Relaxed structures from a DFT study of these cases:
- methoxo(methyl)bis(methylcyclopentadienyl)hafnium adsorbed on a full inhibitor layer of ethanol (bound by EtOH → C2H5O* + ½ H2; 4.7 per nm²) on bare Cu(111)
- the reaction [C2H5O]* + Hf(MeCp)2Me(OMe) → Me* + [C2H5O]Hf(MeCp)2(OMe) (Hf(MeCp)2Me(OMe) = methoxo(methyl)bis(methylcyclopentadienyl)hafnium) at a full inhibitor layer of ethanol (bound by EtOH → C2H5O* + ½ H2; 4.7 per nm²) on bare Cu(111)
- the reaction Hf(MeCp)2Me(OMe) → Hf(MeCp)2(OMe)* + Me* (Hf(MeCp)2Me(OMe) = methoxo(methyl)bis(methylcyclopentadienyl)hafnium) at a full inhibitor layer of ethanol (bound by EtOH → C2H5O* + ½ H2; 4.7 per nm²) on bare Cu(111)
- methoxo(methyl)bis(methylcyclopentadienyl)hafnium adsorbed on a full inhibitor layer of ethanol (bound by EtOH → C2H5O* + ½ H2; 4.7 per nm²), less one molecule per cell, on bare Cu(111)
- the reaction [C2H5O]* + Hf(MeCp)2Me(OMe) → Me* + [C2H5O]Hf(MeCp)2(OMe) (Hf(MeCp)2Me(OMe) = methoxo(methyl)bis(methylcyclopentadienyl)hafnium) at a full inhibitor layer of ethanol (bound by EtOH → C2H5O* + ½ H2; 4.7 per nm²), less one molecule per cell, on bare Cu(111)

They can include metastable forms and reference structures, such as a clean host or a free molecule. Learned potentials proposed many of the starting structures, and made any amorphous part.

A slab (C28Cu108H55HfO8), relaxed in r2SCAN+rVV10 with the first 54 atoms held:
200
Lattice="13.0813 0 0 -6.5407 11.3288 0 0 0 30" pbc="T T F"
Cu 2.907 0 6
Cu 7.267 0 6
Cu 11.628 0 6
Cu 0.727 1.259 6
Cu 5.087 1.259 6
Cu 9.448 1.259 6
Cu -1.454 2.518 6
Cu 2.907 2.518 6
Cu 7.267 2.518 6
Cu 0.727 3.776 6
Cu 5.087 3.776 6
Cu 9.448 3.776 6
Cu -1.454 5.035 6
Cu 2.907 5.035 6
Cu 7.267 5.035 6
Cu -3.634 6.294 6
Cu 0.727 6.294 6
Cu 5.087 6.294 6
Cu -1.454 7.553 6
Cu 2.907 7.553 6
Cu 7.267 7.553 6
Cu -3.634 8.811 6
Cu 0.727 8.811 6
Cu 5.087 8.811 6
Cu -5.814 10.07 6
Cu -1.453 10.07 6
Cu 2.907 10.07 6
Cu 1.454 0 8.056
Cu 5.814 0 8.056
Cu 10.174 0 8.056
Cu -0.727 1.259 8.056
Cu 3.634 1.259 8.056
Cu 7.994 1.259 8.056
Cu 1.454 2.518 8.056
Cu 5.814 2.518 8.056
Cu 10.174 2.518 8.056
Cu -0.727 3.776 8.056
Cu 3.634 3.776 8.056
Cu 7.994 3.776 8.056
Cu -2.907 5.035 8.056
Cu 1.454 5.035 8.056
Cu 5.814 5.035 8.056
Cu -0.727 6.294 8.056
Cu 3.634 6.294 8.056
Cu 7.994 6.294 8.056
Cu -2.907 7.553 8.056
Cu 1.454 7.553 8.056
Cu 5.814 7.553 8.056
Cu -5.087 8.811 8.056
Cu -0.727 8.811 8.056
Cu 3.634 8.811 8.056
Cu -2.907 10.07 8.056
Cu 1.454 10.07 8.056
Cu 5.814 10.07 8.056
Cu 2.176 1.25 10.108
Cu 6.522 1.232 10.128
Cu 10.89 1.238 10.101
Cu -0.007 2.509 10.126
Cu 4.353 2.5 10.092
Cu 8.723 2.499 10.075
Cu 2.18 3.766 10.119
Cu 6.537 3.767 10.066
Cu 10.892 3.762 10.096
Cu -0.011 5.024 10.095
Cu 4.333 5.025 10.11
Cu 8.723 5.022 10.124
Cu -2.197 6.284 10.062
Cu 2.176 6.287 10.125
Cu 6.535 6.287 10.069
Cu -0.02 7.519 10.11
Cu 4.349 7.543 10.087
Cu 8.73 7.525 10.084
Cu -2.176 8.806 10.126
Cu 2.189 8.799 10.095
Cu 6.537 8.807 10.115
Cu -4.374 10.072 10.117
Cu -0.012 10.066 10.089
Cu 4.351 10.063 10.111
Cu -2.182 11.317 10.117
Cu 6.534 11.304 10.091
Cu 2.154 11.307 10.179
Cu 0.72 8.774 12.047
Cu 0.735 1.259 12.109
Cu -1.437 2.54 12.132
Cu 7.229 2.535 12.073
Cu 2.894 2.562 12.14
Cu 0.689 3.741 12.135
Cu 5.116 3.8 12.104
Cu 9.365 3.796 12.125
Cu 7.257 5.039 12.125
Cu -1.494 5.057 12.089
Cu 0.714 6.343 12.148
Cu 5.129 6.259 12.103
Cu 7.294 7.511 12.111
Cu 5.162 8.745 12.109
Cu -3.661 8.777 12.108
Cu -3.651 11.224 12.143
Cu 5.053 11.314 12.118
Cu 9.397 1.219 12.152
Cu 5.113 1.3 12.159
Cu 2.991 5.038 12.2
Cu 9.443 6.29 12.195
Cu -1.498 7.504 12.171
Cu 2.918 7.518 12.165
Cu -1.468 9.987 12.174
Cu 7.286 10.001 12.216
Cu 2.878 10.085 12.19
Cu 0.71 11.308 12.238
O 13.008 0.108 13.542
O 3.555 1.215 13.466
O 10.123 2.552 13.505
O 1.415 5.019 13.502
O 3.753 8.832 13.526
O -0.478 10.706 13.747
C -2.107 6.148 13.834
H -1.591 5.224 14.156
H -3.092 6.121 14.322
H -1.547 6.97 14.303
H 0.693 9.185 14.531
H 7.666 2.583 14.57
H 7.567 4.812 14.639
H 8.388 0.987 14.719
H 1.121 2.221 14.698
H -0.613 2.522 14.683
H 5.246 9.397 14.827
C -0.188 9.796 14.795
C -0.072 0.445 14.929
C 3.686 1.105 14.881
C 9.79 2.597 14.889
C 1.385 5.037 14.924
H 6.098 6.73 14.949
H -3.15 8.663 14.899
C 4.244 8.954 14.861
H -1.027 9.094 14.906
H 5.532 2.192 15.001
H 4.146 0.139 15.095
C 0.172 1.92 15.15
C 8.422 2.005 15.111
H 4.085 3.201 15.144
H 2.733 6.693 15.091
H 1.025 7.146 15.097
H 9.822 3.638 15.235
H 5.181 5.261 15.245
H 7.308 8.382 15.19
H 3.159 10.762 15.215
H 2.689 1.106 15.333
H 2.086 4.283 15.3
H 0.382 4.748 15.261
H 4.347 7.952 15.29
H 12.044 0.158 15.365
C 4.525 2.239 15.422
H -5.837 11.18 15.426
H 10.54 2.029 15.455
C 1.745 6.404 15.453
C 5.995 5.882 15.628
C 7.278 5.079 15.673
C 3.316 9.794 15.698
C -3.703 8.892 15.801
H 2.352 9.3 15.802
C 7.976 8.75 15.954
C 0.052 10.493 16.121
H 0.947 11.107 16.095
H 8.155 1.99 16.171
H 0.205 2.153 16.219
H 7.098 4.134 16.204
H -1.837 5.026 16.343
O 8.342 5.744 16.288
H -0.791 11.134 16.381
H 4.597 2.192 16.513
H 1.747 6.412 16.546
H 5.73 6.245 16.625
H 3.725 9.964 16.696
H -0.91 7.477 16.875
H 0.182 9.751 16.916
C -3.191 9.414 17.009
H -2.157 9.629 17.222
C -1.949 5.554 17.277
H 5.576 8.53 17.332
C 7.617 9.17 17.252
Hf -3.997 7.066 17.507
C -1.475 6.853 17.552
H 5.832 10.227 17.747
H 8.984 3.624 17.782
C 6.251 9.221 17.839
C -4.268 9.56 17.911
H 10.503 2.93 18.341
C -2.643 5.069 18.413
C 9.782 3.731 18.521
H 7.002 4.913 18.838
O 7.692 6.868 18.887
C -1.877 7.189 18.871
H 6.275 8.953 18.895
H -4.203 9.908 18.933
C -2.587 6.085 19.395
H -1.676 8.118 19.383
H 9.351 3.579 19.511
C 7.143 5.757 19.528
H 6.164 6.015 19.95
H 7.779 5.407 20.353
H -3.043 6.036 20.374

A slab (C13Cu108H33O6), relaxed in r2SCAN+rVV10 with the first 54 atoms held:
160
Lattice="13.0813 0 0 -6.5407 11.3288 0 0 0 30" pbc="T T F"
Cu 2.907 0 6
Cu 7.267 0 6
Cu 11.628 0 6
Cu 0.727 1.259 6
Cu 5.087 1.259 6
Cu 9.448 1.259 6
Cu -1.454 2.518 6
Cu 2.907 2.518 6
Cu 7.267 2.518 6
Cu 0.727 3.776 6
Cu 5.087 3.776 6
Cu 9.448 3.776 6
Cu -1.454 5.035 6
Cu 2.907 5.035 6
Cu 7.267 5.035 6
Cu -3.634 6.294 6
Cu 0.727 6.294 6
Cu 5.087 6.294 6
Cu -1.454 7.553 6
Cu 2.907 7.553 6
Cu 7.267 7.553 6
Cu -3.634 8.811 6
Cu 0.727 8.811 6
Cu 5.087 8.811 6
Cu -5.814 10.07 6
Cu -1.453 10.07 6
Cu 2.907 10.07 6
Cu 1.454 0 8.056
Cu 5.814 0 8.056
Cu 10.174 0 8.056
Cu -0.727 1.259 8.056
Cu 3.634 1.259 8.056
Cu 7.994 1.259 8.056
Cu 1.454 2.518 8.056
Cu 5.814 2.518 8.056
Cu 10.174 2.518 8.056
Cu -0.727 3.776 8.056
Cu 3.634 3.776 8.056
Cu 7.994 3.776 8.056
Cu -2.907 5.035 8.056
Cu 1.454 5.035 8.056
Cu 5.814 5.035 8.056
Cu -0.727 6.294 8.056
Cu 3.634 6.294 8.056
Cu 7.994 6.294 8.056
Cu -2.907 7.553 8.056
Cu 1.454 7.553 8.056
Cu 5.814 7.553 8.056
Cu -5.087 8.811 8.056
Cu -0.727 8.811 8.056
Cu 3.634 8.811 8.056
Cu -2.907 10.07 8.056
Cu 1.454 10.07 8.056
Cu 5.814 10.07 8.056
Cu 2.172 1.242 10.111
Cu 6.52 1.232 10.119
Cu 10.888 1.236 10.114
Cu -0.014 2.502 10.135
Cu 4.349 2.495 10.094
Cu 8.726 2.495 10.081
Cu 2.174 3.762 10.119
Cu 6.534 3.762 10.064
Cu 10.892 3.759 10.106
Cu -0.017 5.02 10.1
Cu 4.327 5.02 10.108
Cu 8.721 5.016 10.121
Cu -2.198 6.278 10.069
Cu 2.171 6.282 10.127
Cu 6.531 6.281 10.063
Cu -0.021 7.515 10.112
Cu 4.346 7.536 10.08
Cu 8.73 7.521 10.083
Cu -2.175 8.796 10.123
Cu 2.19 8.799 10.099
Cu 6.538 8.797 10.103
Cu -4.369 10.069 10.113
Cu -0.011 10.062 10.088
Cu 4.35 10.059 10.111
Cu -2.183 11.312 10.121
Cu 6.528 11.3 10.092
Cu 2.162 11.307 10.186
Cu 0.72 1.253 12.12
Cu 7.232 2.539 12.068
Cu 2.887 2.557 12.131
Cu 0.675 3.732 12.139
Cu 5.114 3.8 12.102
Cu 9.367 3.801 12.127
Cu 7.252 5.039 12.116
Cu -1.502 5.063 12.113
Cu 0.709 6.333 12.15
Cu 5.127 6.254 12.098
Cu 7.292 7.5 12.103
Cu 5.155 8.744 12.086
Cu -3.66 8.775 12.102
Cu 0.721 8.769 12.052
Cu 5.045 11.312 12.131
Cu 9.395 1.221 12.186
Cu 5.117 1.299 12.159
Cu -1.45 2.535 12.156
Cu 2.985 5.033 12.202
Cu 9.441 6.288 12.191
Cu -1.494 7.502 12.179
Cu 2.914 7.511 12.159
Cu -1.471 9.966 12.17
Cu 7.292 9.983 12.179
Cu 2.883 10.077 12.211
Cu -3.642 11.227 12.157
Cu 0.728 11.321 12.212
O 3.561 1.25 13.482
O 10.102 2.569 13.531
O 1.406 5 13.504
O 3.776 8.744 13.532
O 6.529 11.312 13.519
O -0.499 10.791 13.672
C -2.135 6.186 13.86
H -1.601 5.303 14.247
H -3.14 6.155 14.306
H -1.634 7.061 14.299
H 0.604 9.288 14.588
H 0.974 2.132 14.743
H 7.743 2.405 14.744
H 5.565 2.456 14.813
H 8.256 4.095 14.84
C 4.348 8.604 14.834
H 5.403 8.901 14.793
C -0.109 10.091 14.843
C 0.204 0.133 14.917
C 3.755 1.298 14.891
C 9.865 2.658 14.93
H 4.097 3.426 14.931
C 1.294 4.985 14.922
H -0.756 2.05 15.059
H 0.577 7.003 15.118
H 4.331 7.543 15.115
H 4.258 0.374 15.192
C 8.447 3.09 15.226
H 0.332 4.531 15.196
H 2.336 6.843 15.162
H -5.378 10.993 15.172
C 0.204 1.595 15.304
C 4.577 2.506 15.278
H 2.084 4.344 15.33
H -0.995 9.606 15.279
H 7.957 0.161 15.408
H 2.779 1.329 15.383
H 10.066 1.677 15.382
H 10.575 3.374 15.364
C 1.4 6.384 15.484
H 3.611 10.494 15.526
H 5.958 10.926 15.46
C 3.6 9.446 15.839
C 0.522 11.038 15.842
H 2.56 9.126 15.911
H 6.369 0.509 16.106
H 8.255 3.081 16.302
H 0.394 1.722 16.374
H 4.703 2.564 16.363
H 1.369 6.37 16.577
H 4.058 9.371 16.829
H 0.807 10.51 16.755

A molecule (C15H22HfO2), relaxed in r2SCAN+rVV10:
40
C15H22HfO2
C -1.2 -1.172 -3.019
C -0.155 -0.071 -3.074
O 0.631 -0.048 -1.921
H -0.72 -2.141 -2.872
H -1.778 -1.206 -3.946
H -1.886 -1.006 -2.186
H 0.499 -0.225 -3.943
H -0.655 0.9 -3.222
Hf 0.466 0.357 -0.008
C -0.298 2.374 1.294
C -1.497 1.783 0.838
C -2.568 1.189 1.69
C -1.501 1.872 -0.574
C -0.332 2.562 -0.984
C 0.415 2.871 0.165
H 0.006 2.461 2.327
H -2.151 0.66 2.548
H -3.176 0.485 1.125
H -3.23 1.971 2.072
H -2.27 1.479 -1.224
H -0.041 2.768 -2.002
H 1.361 3.389 0.184
C 1.973 -0.173 1.98
C 2.065 -1.311 1.137
C 1.598 -2.688 1.465
C 2.677 -0.895 -0.061
C 2.987 0.486 0.04
C 2.565 0.926 1.312
H 1.535 -0.158 2.968
H 2.383 -3.251 1.977
H 1.329 -3.239 0.562
H 0.724 -2.663 2.116
H 2.835 -1.512 -0.932
H 3.45 1.09 -0.726
H 2.662 1.926 1.705
C -1.769 -1.984 0.641
O -0.773 -1.032 0.514
H -2.038 -2.135 1.694
H -1.442 -2.95 0.236
H -2.681 -1.69 0.103

A molecule (C15H22HfO2), relaxed in r2SCAN+rVV10:
40
C15H22HfO2
C -0.352 -3.254 -0.819
C 0.31 -2.211 -1.702
O 0.751 -1.117 -0.951
H -1.207 -2.822 -0.295
H 0.354 -3.616 -0.069
H -0.695 -4.106 -1.411
H 1.171 -2.653 -2.221
H -0.395 -1.882 -2.481
Hf 0.055 0.443 0.01
C -1.758 2.162 -0.36
C -2.46 0.936 -0.298
C -3.455 0.536 0.736
C -2.039 0.157 -1.397
C -1.12 0.917 -2.167
C -0.949 2.159 -1.529
H -1.858 2.975 0.345
H -4.471 0.749 0.391
H -3.295 1.077 1.668
H -3.383 -0.529 0.954
H -2.37 -0.849 -1.612
H -0.613 0.585 -3.061
H -0.308 2.961 -1.86
C 2.14 0.52 1.45
C 2.616 0.723 0.136
C 3.527 -0.181 -0.62
C 2.064 1.94 -0.327
C 1.296 2.514 0.723
C 1.34 1.633 1.819
H 2.351 -0.343 2.065
H 3.415 -0.044 -1.696
H 3.313 -1.226 -0.395
H 4.569 0.022 -0.359
H 2.237 2.373 -1.301
H 0.762 3.45 0.68
H 0.824 1.761 2.759
C -0.46 -1.172 2.673
O -0.8 -0.464 1.523
H -1.364 -1.438 3.234
H 0.187 -0.585 3.339
H 0.07 -2.102 2.427

A slab (C26Cu108H50HfO7), relaxed in r2SCAN+rVV10 with the first 54 atoms held:
192
Lattice="13.0813 0 0 -6.5407 11.3288 0 0 0 27.5" pbc="T T F"
Cu 2.907 0 6
Cu 7.267 0 6
Cu 11.628 0 6
Cu 0.727 1.259 6
Cu 5.087 1.259 6
Cu 9.448 1.259 6
Cu -1.454 2.518 6
Cu 2.907 2.518 6
Cu 7.267 2.518 6
Cu 0.727 3.776 6
Cu 5.087 3.776 6
Cu 9.448 3.776 6
Cu -1.454 5.035 6
Cu 2.907 5.035 6
Cu 7.267 5.035 6
Cu -3.634 6.294 6
Cu 0.727 6.294 6
Cu 5.087 6.294 6
Cu -1.454 7.553 6
Cu 2.907 7.553 6
Cu 7.267 7.553 6
Cu -3.634 8.811 6
Cu 0.727 8.811 6
Cu 5.087 8.811 6
Cu -5.814 10.07 6
Cu -1.453 10.07 6
Cu 2.907 10.07 6
Cu 1.454 0 8.055
Cu 5.814 0 8.055
Cu 10.174 0 8.055
Cu -0.727 1.259 8.055
Cu 3.634 1.259 8.055
Cu 7.994 1.259 8.055
Cu 1.454 2.518 8.055
Cu 5.814 2.518 8.055
Cu 10.174 2.518 8.055
Cu -0.727 3.776 8.055
Cu 3.634 3.776 8.055
Cu 7.994 3.776 8.055
Cu -2.907 5.035 8.055
Cu 1.454 5.035 8.055
Cu 5.814 5.035 8.055
Cu -0.727 6.294 8.055
Cu 3.634 6.294 8.055
Cu 7.994 6.294 8.055
Cu -2.907 7.553 8.055
Cu 1.454 7.553 8.055
Cu 5.814 7.553 8.055
Cu -5.087 8.811 8.055
Cu -0.727 8.811 8.055
Cu 3.634 8.811 8.055
Cu -2.907 10.07 8.055
Cu 1.454 10.07 8.055
Cu 5.814 10.07 8.055
Cu 2.179 1.248 10.096
Cu 6.518 1.237 10.118
Cu 10.889 1.23 10.13
Cu -0.013 2.508 10.061
Cu 4.345 2.491 10.088
Cu 8.722 2.491 10.087
Cu 2.186 3.757 10.125
Cu 6.541 3.781 10.095
Cu 10.896 3.778 10.074
Cu -0.013 5.039 10.103
Cu 4.332 5.016 10.087
Cu 8.709 5.027 10.104
Cu 2.164 6.278 10.093
Cu 6.542 6.28 10.091
Cu -0.001 7.538 10.123
Cu 8.708 7.529 10.087
Cu 4.35 7.55 10.116
Cu -2.173 8.793 10.076
Cu 2.18 8.796 10.136
Cu 6.537 8.789 10.116
Cu -4.379 10.078 10.127
Cu 0.007 10.061 10.099
Cu 4.358 10.064 10.118
Cu -2.19 11.315 10.117
Cu 2.179 11.318 10.096
Cu 6.524 11.307 10.092
Cu -2.199 6.296 10.156
Cu 7.239 0.033 12.137
Cu 0.698 1.283 12.071
Cu -1.458 2.532 12.115
Cu 7.261 2.534 12.094
Cu 0.687 3.739 12.088
Cu 9.457 3.746 12.088
Cu 5.087 3.774 12.088
Cu 5.08 6.25 12.073
Cu 7.243 7.558 12.133
Cu -3.647 8.797 12.057
Cu 0.77 8.801 12.139
Cu 2.921 10.033 12.145
Cu -1.482 10.088 12.083
Cu 11.628 0.073 12.178
Cu 5.135 1.283 12.171
Cu 9.466 1.309 12.191
Cu 2.858 2.541 12.175
Cu -1.467 4.997 12.163
Cu 2.923 4.976 12.174
Cu 7.233 4.954 12.187
Cu 0.677 6.238 12.159
Cu -3.597 6.265 12.183
Cu -1.492 7.499 12.193
Cu 2.92 7.533 12.167
Cu 5.046 8.725 12.16
Cu -5.782 10.056 12.169
Cu -3.684 11.272 12.178
O 3.641 1.233 13.522
O 7.959 6.288 13.521
O -0.721 8.886 13.505
O 5.759 10.026 13.503
O 2.165 11.305 13.533
O 2.171 6.259 13.562
H -1.917 4.388 14.42
H -0.574 5.522 14.676
H -2.984 9.728 14.666
H 0.546 3.228 14.777
C 8.665 0.108 14.945
C 3.702 1.345 14.938
H 6.849 1.26 14.929
H 5.096 2.981 14.903
C 7.841 6.316 14.935
H 5.721 6.681 14.879
C -0.896 9.277 14.856
C 5.819 9.938 14.922
H 8.323 2.239 15.013
H 3.4 3.472 14.996
C 2.415 6.272 14.958
H 3.423 8.172 14.993
H -0.584 10.325 14.963
H 0.778 0.13 15.105
H 11.353 1.865 15.057
H 6.157 4.98 15.063
C -1.519 5.16 15.1
H -2.222 5.998 15.102
H -5.126 9.804 15.053
H 3.334 5.707 15.166
H -2.646 8.069 15.181
H 1.676 8.273 15.189
H 5.661 8.893 15.219
H 9.693 0.196 15.315
H 4.412 0.601 15.32
C 4.128 2.736 15.349
H 8.132 7.314 15.291
C -2.333 9.111 15.293
H 4.997 10.529 15.343
H 2.716 1.11 15.355
C 7.853 1.315 15.363
H 8.546 5.588 15.36
C 6.425 5.996 15.364
C -5.933 10.433 15.438
H 1.701 10.521 15.375
H 1.587 5.757 15.468
C 2.559 7.692 15.462
H -0.232 8.678 15.489
C 0.182 2.804 15.705
C -1.022 2.065 15.854
H -2.466 9.413 16.336
H 4.213 2.814 16.438
H 6.31 6.088 16.448
H 7.758 1.364 16.452
H 2.683 7.723 16.549
H -5.904 10.417 16.532
H -0.403 7.15 16.666
C 0.802 2.886 16.966
H 7.829 3.894 17.013
Hf -1.355 4.199 17.137
C 11.941 1.666 17.204
H 1.735 3.382 17.184
O 9.849 3.725 17.298
H 9.875 1.179 17.476
C -0.654 6.571 17.539
H 4.425 11.119 17.554
H -2.85 6.879 17.727
C 10.855 0.847 17.817
C 8.586 4.029 17.795
C -0.03 2.209 17.898
H 1.301 5.676 18.114
C -1.941 6.433 18.106
H 8.521 5.067 18.152
C 0.24 5.776 18.289
H 8.327 3.364 18.629
H 10.879 0.92 18.906
H 0.168 2.069 18.951
C -1.835 5.557 19.21
C -0.486 5.143 19.334
H -2.648 5.231 19.843
H 1.029 3.862 20.158
C 0.096 4.343 20.453
H -0.592 3.572 20.804
H 0.319 4.994 21.303

A slab (C26Cu108H50HfO7), relaxed in r2SCAN+rVV10 with the first 54 atoms held:
192
Lattice="13.0813 0 0 -6.5407 11.3288 0 0 0 27.5" pbc="T T F"
Cu 2.907 0 6
Cu 7.267 0 6
Cu 11.628 0 6
Cu 0.727 1.259 6
Cu 5.087 1.259 6
Cu 9.448 1.259 6
Cu -1.454 2.518 6
Cu 2.907 2.518 6
Cu 7.267 2.518 6
Cu 0.727 3.776 6
Cu 5.087 3.776 6
Cu 9.448 3.776 6
Cu -1.454 5.035 6
Cu 2.907 5.035 6
Cu 7.267 5.035 6
Cu -3.634 6.294 6
Cu 0.727 6.294 6
Cu 5.087 6.294 6
Cu -1.454 7.553 6
Cu 2.907 7.553 6
Cu 7.267 7.553 6
Cu -3.634 8.811 6
Cu 0.727 8.811 6
Cu 5.087 8.811 6
Cu -5.814 10.07 6
Cu -1.453 10.07 6
Cu 2.907 10.07 6
Cu 1.454 0 8.055
Cu 5.814 0 8.055
Cu 10.174 0 8.055
Cu -0.727 1.259 8.055
Cu 3.634 1.259 8.055
Cu 7.994 1.259 8.055
Cu 1.454 2.518 8.055
Cu 5.814 2.518 8.055
Cu 10.174 2.518 8.055
Cu -0.727 3.776 8.055
Cu 3.634 3.776 8.055
Cu 7.994 3.776 8.055
Cu -2.907 5.035 8.055
Cu 1.454 5.035 8.055
Cu 5.814 5.035 8.055
Cu -0.727 6.294 8.055
Cu 3.634 6.294 8.055
Cu 7.994 6.294 8.055
Cu -2.907 7.553 8.055
Cu 1.454 7.553 8.055
Cu 5.814 7.553 8.055
Cu -5.087 8.811 8.055
Cu -0.727 8.811 8.055
Cu 3.634 8.811 8.055
Cu -2.907 10.07 8.055
Cu 1.454 10.07 8.055
Cu 5.814 10.07 8.055
Cu 2.179 1.248 10.095
Cu 6.517 1.237 10.118
Cu 10.888 1.229 10.13
Cu -0.013 2.507 10.061
Cu 4.345 2.491 10.088
Cu 8.722 2.49 10.087
Cu 2.187 3.757 10.124
Cu 6.541 3.781 10.095
Cu 10.896 3.778 10.075
Cu -0.013 5.039 10.103
Cu 4.332 5.016 10.087
Cu 8.709 5.027 10.103
Cu 2.165 6.278 10.092
Cu 6.542 6.28 10.09
Cu -0.001 7.538 10.123
Cu 8.708 7.529 10.087
Cu 4.351 7.551 10.115
Cu -2.174 8.793 10.075
Cu 2.18 8.796 10.136
Cu 6.537 8.789 10.116
Cu -4.379 10.078 10.127
Cu 0.007 10.061 10.097
Cu 4.358 10.064 10.118
Cu -2.19 11.315 10.116
Cu 2.179 11.318 10.095
Cu 6.524 11.307 10.092
Cu -2.2 6.297 10.156
Cu 7.241 0.034 12.136
Cu 0.699 1.283 12.071
Cu -1.458 2.531 12.112
Cu 7.261 2.534 12.094
Cu 0.688 3.738 12.087
Cu 9.456 3.746 12.086
Cu 5.086 3.773 12.087
Cu 5.08 6.25 12.072
Cu 7.243 7.558 12.132
Cu -3.647 8.797 12.057
Cu 0.771 8.803 12.139
Cu 2.923 10.033 12.145
Cu -1.48 10.086 12.081
Cu 11.629 0.074 12.179
Cu 5.136 1.282 12.171
Cu 9.467 1.309 12.191
Cu 2.859 2.541 12.175
Cu -1.467 4.998 12.16
Cu 2.923 4.976 12.172
Cu 7.232 4.954 12.186
Cu 0.677 6.24 12.157
Cu -3.597 6.266 12.183
Cu -1.492 7.502 12.192
Cu 2.921 7.534 12.166
Cu 5.048 8.727 12.159
Cu -5.781 10.056 12.17
Cu -3.683 11.272 12.177
O 3.64 1.232 13.522
O 7.956 6.288 13.521
O -0.714 8.89 13.508
O 5.76 10.028 13.504
O 2.165 11.305 13.533
O 2.169 6.26 13.558
H -1.962 4.339 14.396
H -0.608 5.468 14.621
H -2.994 9.691 14.668
H 0.533 3.199 14.765
C 8.658 0.11 14.944
C 3.692 1.345 14.938
H 6.851 1.272 14.908
H 5.101 2.968 14.906
C 7.833 6.319 14.936
H 5.709 6.663 14.871
C -0.892 9.312 14.851
C 5.819 9.927 14.923
H -0.616 10.372 14.927
H 8.329 2.243 15.012
H 3.409 3.474 14.996
H -2.253 5.968 15.042
C 2.401 6.27 14.956
H 3.434 8.156 15.002
H -5.123 9.826 15.042
H 0.755 0.139 15.139
H 11.348 1.828 15.056
H 6.163 4.968 15.064
C -1.556 5.124 15.053
H 3.311 5.693 15.171
H -2.599 8.055 15.215
H 1.687 8.279 15.18
H 5.674 8.878 15.208
H 9.684 0.193 15.321
H 4.392 0.595 15.326
H 2.7 1.121 15.348
H 8.115 7.322 15.289
C -2.32 9.107 15.303
H 4.99 10.503 15.349
C 7.849 1.321 15.355
C 4.129 2.732 15.351
H 8.542 5.599 15.365
C 6.419 5.988 15.361
C -5.938 10.432 15.446
H 1.686 10.525 15.373
H 1.562 5.766 15.458
C 2.559 7.687 15.461
H -0.202 8.756 15.496
C 0.167 2.789 15.699
C -1.034 2.047 15.854
H -2.455 9.426 16.341
H 7.74 1.369 16.443
H 4.214 2.809 16.439
H 6.3 6.082 16.445
H 2.672 7.716 16.55
H -5.905 10.388 16.539
H -0.482 7.158 16.578
C 0.781 2.894 16.961
H 7.805 3.892 17.01
Hf -1.379 4.201 17.109
C 11.924 1.668 17.21
H 1.71 3.398 17.176
O 9.827 3.726 17.277
H 9.858 1.178 17.476
C -0.708 6.588 17.464
H 4.412 11.124 17.582
H -2.904 6.867 17.687
C 10.837 0.855 17.829
C 8.567 4.015 17.788
C -0.053 2.227 17.9
H 1.271 5.733 18.018
C -1.983 6.438 18.055
H 8.5 5.045 18.165
C 0.211 5.818 18.209
H 8.318 3.333 18.612
H 10.855 0.946 18.916
H 0.142 2.103 18.955
C -1.843 5.578 19.169
C -0.486 5.189 19.276
H -2.638 5.251 19.823
H 1.056 3.932 20.088
C 0.129 4.416 20.396
H -0.546 3.651 20.783
H 0.372 5.086 21.226
